Relaxed surfaces of NbPO5 (Pnma)

Miller indices refer to the conventional cell with roughly a = 5.3 Å, b = 6.4 Å, c = 12.0 Å. A slab's termination, or an adsorbate's site, needn't be the most stable one. Unless it was free, the lattice is the bulk crystal's, which may come from another functional.

A (001) slab (4 Nb, 20 O and 4 P atoms), relaxed in r2SCAN:
28
Lattice="5.3206 0 0 0 6.4098 0 0 0 27.1375" pbc="T T F"
O 3.999 4.807 7.391
Nb 3.879 4.807 9.07
O 4.11 0.369 9.172
O 4.11 2.836 9.172
O 2.065 4.807 9.84
P 4.329 1.602 10.041
O 0.427 1.602 10.595
O 5.118 4.807 10.749
O 3.289 1.602 11.167
P 1.256 4.807 11.161
O 1.607 3.584 12.02
O 1.607 6.031 12.02
Nb 1.623 1.602 12.255
O 0.034 1.602 13.329
O 2.694 1.602 13.808
Nb 4.284 1.602 14.882
O 4.267 3.584 15.117
O 4.267 6.031 15.117
O 0.629 1.602 15.971
P 3.917 4.807 15.976
O 2.458 4.807 16.388
O 3.087 1.602 16.543
P 1.668 1.602 17.096
O 4.725 4.807 17.297
O 1.45 0.369 17.966
O 1.45 2.836 17.966
Nb 1.219 4.807 18.068
O 1.339 4.807 19.747
